Relaxed surfaces of LuVO4 (I41/a)

Miller indices refer to the conventional cell with roughly a = 5.0 Å, c = 10.9 Å. A slab's termination, or an adsorbate's site, needn't be the most stable one. Unless it was free, the lattice is the bulk crystal's, which may come from another functional.

A (213) slab (12 Lu, 48 O and 12 V atoms), relaxed in PBEsol:
72
Lattice="6.495 0 0 1.8889 10.9141 0 0 0 27.416" pbc="T T F"
O 7.733 7.582 6.572
O 6.703 9.885 7.79
V 7.587 8.368 7.944
O 5.931 3.707 8.578
O 2.644 8.984 8.573
O 1.995 0.464 8.915
Lu 4.866 9.394 8.929
O 4.503 1.499 9.046
O 6.392 7.617 9.058
Lu 6.249 0.109 9.271
O 2.519 3.369 9.28
V 2.971 1.778 9.63
V 6.18 3.472 10.127
O 6.244 10.237 10.448
O 6.786 1.835 10.514
O 7.15 4.873 10.658
Lu 2.818 4.927 10.779
O 4.505 8.282 10.805
O 2.089 7.091 10.889
O 4.674 3.726 11.009
Lu 6.337 6.866 11.116
O 2.474 10.053 11.135
O 2.948 1.646 11.401
V 2.961 8.439 11.549
O 4.387 6.091 12.136
V 6.254 10.151 12.154
O 6.881 8.549 12.441
Lu 1.125 0.968 12.469
O 5.331 0.575 12.646
O 2.584 4.131 12.754
Lu 4.342 2.614 12.938
O 4.716 10.312 12.886
O 6.636 2.975 12.956
O 7.04 5.891 13.143
O 2.964 8.351 13.256
V 1.052 4.301 13.56
V 4.382 6 13.856
O 2.47 1.95 14.16
O 4.889 4.41 14.273
O 5.294 7.325 14.46
Lu 7.587 7.686 14.478
O 2.607 10.903 14.53
O 2.85 6.169 14.662
O 6.598 9.725 14.77
Lu 4.309 9.332 14.947
O 5.048 1.752 14.975
V 5.676 0.149 15.262
O 1.047 4.209 15.28
V 2.473 1.862 15.867
O 2.487 8.655 16.015
O 2.96 0.248 16.281
Lu 5.592 3.434 16.3
O 7.255 6.574 16.407
O 3.346 3.209 16.527
O 0.93 2.019 16.611
Lu 2.616 5.374 16.637
O 4.779 5.427 16.758
O 5.143 8.465 16.902
O 5.685 0.063 16.968
V 5.749 6.829 17.289
V 2.463 8.523 17.786
O 2.915 6.932 18.136
Lu 5.68 10.192 18.145
O 5.537 2.683 18.358
O 7.427 8.802 18.37
Lu 0.568 0.906 18.487
O 3.439 9.837 18.501
O 2.79 1.316 18.843
O 5.998 6.593 18.838
V 4.342 1.932 19.472
O 5.226 0.416 19.626
O 4.197 2.719 20.844

A (001) slab (4 Lu, 16 O and 4 V atoms), relaxed in PBEsol:
24
Lattice="4.9535 0 0 0 4.9535 0 0 0 25.2314" pbc="T T F"
O 1.321 0.361 7.625
O 3.633 2.115 7.625
V 2.477 1.238 8.498
Lu 0 3.715 8.616
O 1.64 2.515 9.383
O 3.314 4.915 9.383
O 4.167 2.518 10.374
O 0.787 4.913 10.374
V 0 1.238 11.239
Lu 2.477 3.715 11.227
O 3.689 0.493 12.133
O 1.264 1.984 12.133
O 3.689 2.97 13.098
O 1.264 4.461 13.098
Lu 2.477 1.238 14.005
V 0 3.715 13.992
O 4.167 0.041 14.858
O 0.787 2.436 14.858
O 1.64 0.039 15.849
O 3.314 2.438 15.849
Lu 0 1.238 16.615
V 2.477 3.715 16.733
O 1.321 2.838 17.606
O 3.633 4.592 17.606

A (112) slab (8 Lu, 32 O and 8 V atoms), relaxed in PBEsol:
48
Lattice="6.495 0 0 0 7.0053 0 0 0 27.4567" pbc="T T F"
O 1.346 0.712 7.691
O 4.474 0.521 8.501
O 6.459 5.587 8.659
O 3.93 4.631 8.901
V 1.601 0.936 9.243
V 4.938 6.066 9.225
O 2.545 2.446 9.334
Lu 4.719 2.531 9.449
Lu 1.717 4.52 9.472
O 0.088 1.384 10.012
O 2.25 6.491 10.079
O 6.238 3.923 10.583
O 4.906 6.422 10.957
O 2.467 4.088 11.484
O 4.457 2.216 11.562
O 2.022 1.212 12.082
Lu 6.261 0.849 12.2
V 6.213 4.374 12.249
Lu 3.036 6.16 12.221
V 2.946 2.635 12.296
O 0.704 5.786 12.39
O 4.696 4.722 12.998
O 0.297 2.957 13.053
O 4.388 0.516 13.488
O 2.935 2.987 13.969
O 0.531 0.545 14.404
O 2.627 5.786 14.458
O 0.124 4.722 15.067
V 4.377 0.868 15.161
Lu 4.287 4.348 15.236
V 1.11 6.134 15.208
Lu 1.062 2.654 15.257
O 5.302 2.291 15.375
O 2.866 1.286 15.894
O 4.857 6.42 15.973
O 2.417 4.086 16.499
O 1.085 6.585 16.874
O 0.74 2.119 17.445
O 5.073 4.017 17.378
Lu 2.604 0.972 18.008
Lu 5.606 5.988 17.985
O 4.778 1.057 18.123
V 5.722 2.567 18.213
V 2.386 4.441 18.232
O 3.393 5.877 18.556
O 0.864 4.921 18.797
O 2.849 2.982 18.956
O 5.977 2.79 19.766

A (101) slab (6 Lu, 24 O and 6 V atoms), relaxed in PBEsol:
36
Lattice="4.9535 0 0 -2.4767 6.0042 0 0 0 27.6491" pbc="T T F"
O -0.269 1.718 7.449
O 3.225 4.03 7.795
Lu 1.136 0.131 7.982
O 0.638 5.062 8.329
V 3.741 2.61 8.555
O 2.305 1.67 8.943
O 0.016 0.314 9.729
V 1.196 5.167 9.903
O -0.423 2.972 10.072
O 2.006 3.84 10.678
O -0.111 5.701 10.888
Lu 1.238 1.737 11.008
Lu -1.257 4.176 12.118
O 0.019 0.16 12.27
O 2.975 2.019 12.462
O 0.477 2.883 12.823
V 3.713 0.688 13.291
O -0.039 5.571 13.564
O 2.515 4.269 14.086
V 1.241 3.147 14.359
O 4.476 0.952 14.827
O 1.979 1.816 15.187
O -0.019 3.675 15.379
Lu -1.219 5.664 15.532
Lu 3.715 2.098 16.641
O 2.588 4.138 16.761
O 0.47 5.999 16.971
O 0.423 0.863 17.578
V 1.28 4.672 17.746
O -0.016 3.521 17.92
O 2.649 2.165 18.706
V 1.212 1.225 19.094
O 1.839 4.778 19.32
Lu -1.136 3.705 19.667
O -0.748 5.809 19.854
O 0.269 2.117 20.201

A (114) slab (10 Lu, 40 O and 10 V atoms), relaxed in PBEsol:
60
Lattice="7.0053 0 0 3.5026 8.8877 0 0 0 28.1055" pbc="T T F"
O 7.638 7.579 7.942
V 6.487 7.507 9.17
O 4.84 8.342 9.209
O 3.135 1.596 9.296
Lu 9.54 7.762 9.281
O 6.235 5.895 9.532
O 6.054 1.079 9.591
O 2.74 5.622 9.729
Lu 1.153 1.489 10.228
V 4.531 1.86 10.217
O 4.816 3.498 10.191
O 7.652 8.041 10.359
O 2.088 3.272 11.287
V 2.533 4.952 11.262
Lu 5.996 4.894 11.465
O 10.028 7.747 11.469
O 4.095 1.343 11.844
O 6.585 2.7 11.918
O 8.133 5.744 11.877
O 5.771 7.108 11.997
O 1.359 0.712 12.194
O 3.957 5.14 12.268
V 4.385 7.945 12.491
Lu 7.892 7.993 12.496
Lu 2.684 2.208 13.42
V 6.167 2.142 13.473
O 5.85 0.437 13.631
O 6.39 4.966 13.724
O 4.737 2.992 13.971
O 3.006 0.025 14.052
O 2.269 4.345 14.134
O 4 7.313 14.054
O 7.62 2.372 14.381
O 8.161 6.9 14.474
V 7.844 5.195 14.633
Lu 4.321 5.13 14.686
Lu 9.622 8.232 15.609
V 6.123 8.28 15.615
O 3.048 2.197 15.837
O 5.647 6.625 15.911
O 1.234 0.229 16.108
O 5.878 1.593 16.228
O 7.426 4.638 16.188
O 2.91 5.994 16.261
Lu 1.009 2.444 16.641
O 7.485 8.478 16.637
V 4.472 2.385 16.843
O 4.917 4.065 16.818
O 9.861 8.184 17.746
O 2.189 3.84 17.914
V 2.474 5.477 17.888
Lu 5.853 5.848 17.878
O 4.266 1.716 18.377
O 7.956 6.258 18.514
O 0.77 1.442 18.573
O 3.87 5.741 18.81
Lu 7.974 8.463 18.825
O 5.667 7.883 18.896
V 4.021 8.718 18.935
O 9.875 8.646 20.163

A (123) slab (12 Lu, 48 O and 12 V atoms), relaxed in PBEsol:
72
Lattice="6.495 0 0 -1.8889 10.9141 0 0 0 27.312" pbc="T T F"
O 4.911 6.081 6.859
O -0.134 10.751 8.119
O 4.425 3.692 8.278
V 4.515 5.488 8.281
O 2.826 5.71 8.76
O 2.947 10.742 8.901
Lu 2.243 3.693 9.012
Lu 5.186 1.935 9.36
O 3.031 1.779 9.466
V 1.99 0.325 9.616
O 5.284 6.302 9.641
O -1.565 9.087 9.693
O 0.206 3.721 9.842
V 3.38 9.581 10.053
O 0.53 1.08 10.241
O 2.401 8.105 10.176
Lu 0.129 7.908 10.595
O 0.698 10.039 10.762
O 2.91 4.048 10.951
Lu 3.405 6.313 11.011
O 1.103 5.902 11.222
V 0.127 4.506 11.436
O 4.959 2.351 11.475
O 3.359 10.421 11.617
O 4.782 7.847 11.953
V 3.407 2.819 12.082
O 5.152 5.093 12.088
O 2.472 1.397 12.275
Lu 0.176 1.115 12.466
O 0.737 3.374 12.595
O 0.955 8.123 12.699
Lu 1.519 10.323 12.905
O -0.775 10.108 13.201
O 3.03 6.434 13.281
V 4.75 8.711 13.435
O 3.395 3.641 13.569
O 4.756 1.142 13.743
V 1.512 6.986 13.877
O 3.233 9.263 14.031
O 0.542 5.589 14.111
Lu 4.743 5.374 14.407
O -1.187 7.574 14.613
O 0.919 1.409 14.717
Lu 1.48 3.668 14.846
O 5.679 3.386 15.037
V 4.744 1.964 15.23
O 1.111 10.604 15.224
O 1.48 7.85 15.359
O 2.903 5.276 15.695
O 3.193 2.432 15.837
V 1.53 0.277 15.876
O -1.335 9.795 16.09
Lu 2.857 9.384 16.301
O 5.242 0.735 16.361
O -0.931 5.658 16.55
Lu -0.362 7.789 16.717
O 1.126 3.703 17.071
O 3.862 7.592 17.136
V 2.883 6.117 17.259
O 1.451 1.062 17.47
O 1.332 6.61 17.619
V -0.333 4.458 17.696
O 0.978 9.395 17.671
O 5.121 3.004 17.846
Lu 2.965 2.848 17.952
Lu 5.908 1.09 18.3
O 3.316 4.955 18.411
O 3.436 9.987 18.552
O 3.726 1.091 19.034
V 1.748 10.209 19.031
O -0.098 4.946 19.193
O 1.352 9.616 20.453

A (111) slab (14 Lu, 56 O and 14 V atoms), relaxed in PBEsol:
84
Lattice="7.0053 0 0 -3.5026 11.4862 0 0 0 29.3451" pbc="T T F"
O -0.619 7.29 7.775
O -2.578 8.541 8.979
O 1.409 6.076 9.094
V -0.982 7.899 9.197
O 6.307 0.887 9.434
O -0.508 4.091 9.402
Lu 2.475 7.921 9.542
O 0.516 8.873 9.763
O 2.394 3.716 9.937
V 0.934 4.743 10.008
Lu 4.518 4.626 10.247
O -1.292 6.548 10.331
O 4.572 2.486 10.708
O -2.096 11.297 10.77
V 6.074 1.54 10.866
Lu 2.497 1.751 11.037
O 3.114 6.355 10.997
O 2.923 9.305 11.125
O 0.519 2.383 11.503
O 0.593 5.146 11.694
V -2.587 10.005 11.721
O -1.212 8.957 11.809
Lu 0.867 9.872 11.799
O 5.626 0.268 11.985
O 4.795 4.885 12.37
O 1.234 7.744 12.435
Lu -0.854 6.794 12.497
O 3.07 0.143 12.613
V 2.656 6.757 12.617
O 2.908 2.949 12.815
O 4.064 7.509 13.239
Lu 0.827 3.673 13.376
O -2.965 10.378 13.375
O 5.777 2.647 13.497
V 4.371 3.615 13.471
O 2.281 5.488 13.711
O 1.243 10.123 14.017
V 2.623 0.513 14.235
Lu 6.111 0.479 14.239
O 1.197 1.478 14.154
O -0.523 5.31 14.257
O -0.521 8.087 14.438
O 4.024 1.263 14.907
O 4.025 4.04 15.088
V 0.879 8.837 15.11
Lu -2.609 8.871 15.106
O 2.306 7.872 15.191
O -1.243 10.713 15.328
O 1.222 3.862 15.634
O 4.731 6.703 15.848
V -0.868 5.735 15.875
Lu 2.676 5.677 15.969
O 2.965 10.458 15.97
O -0.562 1.841 16.106
O 0.595 6.401 16.53
V 0.847 2.593 16.728
O 0.433 9.207 16.732
Lu 4.356 2.556 16.848
O 2.269 1.606 16.91
O -1.292 4.465 16.975
O -2.123 9.082 17.36
O 4.714 0.393 17.536
Lu -0.867 10.964 17.546
V 2.587 10.832 17.624
O 2.91 4.204 17.651
O 2.984 6.967 17.842
O 0.58 0.045 18.22
O 0.389 2.995 18.348
Lu 1.006 7.599 18.308
V 4.434 7.81 18.479
O -1.07 6.864 18.637
O 2.096 9.539 18.575
O 4.795 2.802 19.014
Lu -1.015 4.724 19.098
V 2.569 4.607 19.337
O 1.109 5.634 19.408
O 2.987 0.477 19.582
Lu 1.027 1.429 19.803
O 4.01 5.259 19.944
O 4.201 8.463 19.911
V 4.485 1.451 20.148
O 2.093 3.274 20.251
O 6.08 0.809 20.366
O 4.122 2.06 21.57

A (323) slab (16 Lu, 64 O and 16 V atoms), relaxed in PBEsol:
96
Lattice="9.553 0 0 4.574 10.9276 0 0 0 25.6744" pbc="T T F"
O 5.764 10.781 6.551
O 2.399 2.186 7.735
V 1.96 0.469 7.806
O 6.163 0.556 7.914
O 8.702 2.069 7.973
O 9.563 7.322 8.025
O 8.135 10.716 8.111
Lu 9.82 9.298 8.162
O 6.661 6.217 8.724
V 7.436 1.359 8.779
Lu 4.38 1.84 8.829
O 4.676 4.154 8.866
O 11.731 9.097 9.123
Lu 10.383 2.885 9.233
O 1.023 0.579 9.289
O 11.334 4.913 9.293
O 8.454 4.418 9.392
V 6.723 4.679 9.369
O 4.038 6.673 9.4
O 6.441 2.622 9.476
V 3.484 5.144 9.712
Lu 9.551 6.371 9.809
O 7.989 0.582 10.209
O 9.237 8.774 10.174
O 2.858 2.577 10.328
Lu 5.87 7.397 10.534
O 4.648 0.483 10.588
V 12.037 8.655 10.69
O 6.746 9.47 10.731
O 6.272 5.123 10.91
O 4.201 8.843 10.937
O 11.316 7.098 10.996
V 8.396 9.912 11.093
O 9.874 2.294 11.324
Lu 5.038 10.905 11.292
O 3.693 4.998 11.436
O 7.889 7.032 11.538
Lu 6.528 1.112 11.833
O 11.306 9.765 11.815
O 9.735 4.898 11.911
V 3.092 2.244 11.996
O 7.418 3.119 12.2
O 2.425 0.673 12.307
O 4.779 2.494 12.297
V 9.1 3.39 12.441
O 5.407 6.897 12.644
O 8.734 9.623 12.741
Lu 11.649 5.735 12.781
O 8.524 0.625 12.933
Lu 5.61 4.512 12.894
O 2.299 3.35 13.031
V 8.158 6.857 13.234
O 12.479 7.754 13.377
O 5.281 9.574 13.368
O 9.841 7.128 13.475
V 4.614 8.003 13.678
O 7.524 5.35 13.763
Lu 10.73 9.136 13.842
O 5.952 0.482 13.859
O 9.37 3.215 14.136
O 4.012 5.249 14.239
O 7.385 7.953 14.351
Lu 7.241 10.27 14.382
V 8.863 0.336 14.581
O 3.504 1.404 14.737
O 5.942 3.15 14.678
O 10.986 5.125 14.765
O 0.959 0.777 14.944
V 5.222 1.592 14.985
Lu 1.836 2.85 15.141
O 12.611 9.764 15.086
O 4.848 7.67 15.347
O 8.021 1.473 15.5
O 9.269 9.665 15.466
Lu 7.707 3.876 15.865
V 4.222 5.103 15.962
O 10.818 7.625 16.198
O 3.667 3.574 16.274
V 10.536 5.569 16.306
O 8.804 5.829 16.283
O 5.925 5.335 16.382
Lu 6.876 7.362 16.441
O 6.682 9.669 16.385
O 5.527 1.15 16.551
O 3.03 6.093 16.808
Lu 12.878 8.408 16.846
V 9.822 8.888 16.896
O 10.597 4.03 16.951
Lu 7.439 0.949 17.513
O 7.696 2.925 17.649
O 13.697 10.459 17.563
O 8.557 8.178 17.702
O 11.096 9.691 17.76
O 5.306 8.061 17.939
V 5.745 9.778 17.868
O 6.516 10.394 19.123
